Relaxed surfaces of LuO2H (Pnma)

Miller indices refer to the conventional cell with roughly a = 11.3 Å, b = 3.5 Å, c = 11.0 Å. A slab's termination, or an adsorbate's site, needn't be the most stable one. Unless it was free, the lattice is the bulk crystal's, which may come from another functional.

A (001) slab (24 H, 24 Lu and 48 O atoms), relaxed in r2SCAN:
96
Lattice="3.4701 0 0 0 33.9169 0 0 0 25.4916" pbc="T T F"
H 2.608 16.317 6.912
O 2.608 15.38 7.114
O 2.608 12.667 7.427
Lu 0.873 13.899 7.362
H 2.608 23.494 7.398
H 2.608 10.586 7.7
O 2.608 24.098 8.142
O 2.608 26.865 8.1
O 0.873 7.116 8.505
O 2.608 10.173 8.575
Lu 0.873 25.775 8.584
H 0.873 3.779 8.871
O 0.873 29.814 8.875
Lu 2.608 6.228 9.337
H 2.608 15.738 9.325
Lu 2.608 28.671 9.336
O 0.873 13.616 9.405
O 0.873 4.53 9.469
Lu 0.873 8.979 9.592
H 2.608 33.495 9.566
Lu 2.608 12.247 9.663
H 0.873 20.87 9.709
O 0.873 21.786 10.047
O 2.608 32.672 10.055
O 2.608 15.943 10.27
Lu 2.608 23.312 10.292
O 0.873 27.355 10.323
O 0.873 24.568 10.379
Lu 0.873 31.277 10.447
O 2.608 8.064 10.464
O 0.873 19.121 10.534
O 0.873 11.022 10.658
H 0.873 26.618 10.948
O 2.608 30.039 11.075
Lu 2.608 18.046 11.171
Lu 0.873 14.748 11.39
O 2.608 5.607 11.601
H 0.873 11.184 11.61
O 2.608 13.368 11.572
Lu 0.873 3.977 11.713
H 2.608 6.569 11.757
O 2.608 2.782 11.862
H 2.608 0.193 12.203
Lu 0.873 20.71 12.198
H 0.873 28.295 12.243
O 0.873 16.839 12.256
O 2.608 22.323 12.276
O 2.608 19.475 12.748
O 0.873 31.495 12.675
O 0.873 28.647 13.147
O 2.608 0.214 13.168
H 0.873 16.86 13.221
H 2.608 22.675 13.181
Lu 2.608 30.26 13.226
O 0.873 14.272 13.561
H 0.873 10.484 13.666
Lu 2.608 13.077 13.711
H 2.608 5.87 13.813
O 0.873 11.446 13.822
O 0.873 3.686 13.851
Lu 2.608 2.305 14.033
O 0.873 20.932 14.349
Lu 0.873 32.925 14.253
H 2.608 24.352 14.475
O 2.608 6.031 14.766
O 2.608 31.85 14.89
O 0.873 8.99 14.959
Lu 2.608 19.694 14.977
O 2.608 26.402 15.045
O 2.608 23.615 15.101
Lu 0.873 27.658 15.132
O 0.873 1.11 15.154
O 0.873 18.299 15.369
O 2.608 29.184 15.377
H 2.608 30.1 15.715
Lu 0.873 4.806 15.76
Lu 2.608 8.075 15.832
H 0.873 17.476 15.857
O 2.608 3.437 16.019
O 2.608 12.524 15.954
H 0.873 1.315 16.099
Lu 0.873 10.825 16.087
Lu 0.873 22.299 16.087
O 2.608 21.156 16.549
H 2.608 13.274 16.553
O 0.873 6.881 16.848
Lu 2.608 25.195 16.84
O 2.608 9.937 16.919
O 0.873 24.105 17.324
O 0.873 26.872 17.282
H 0.873 6.467 17.724
O 0.873 4.386 17.996
H 0.873 27.477 18.026
Lu 2.608 3.154 18.062
O 0.873 1.674 18.31
H 0.873 0.737 18.512
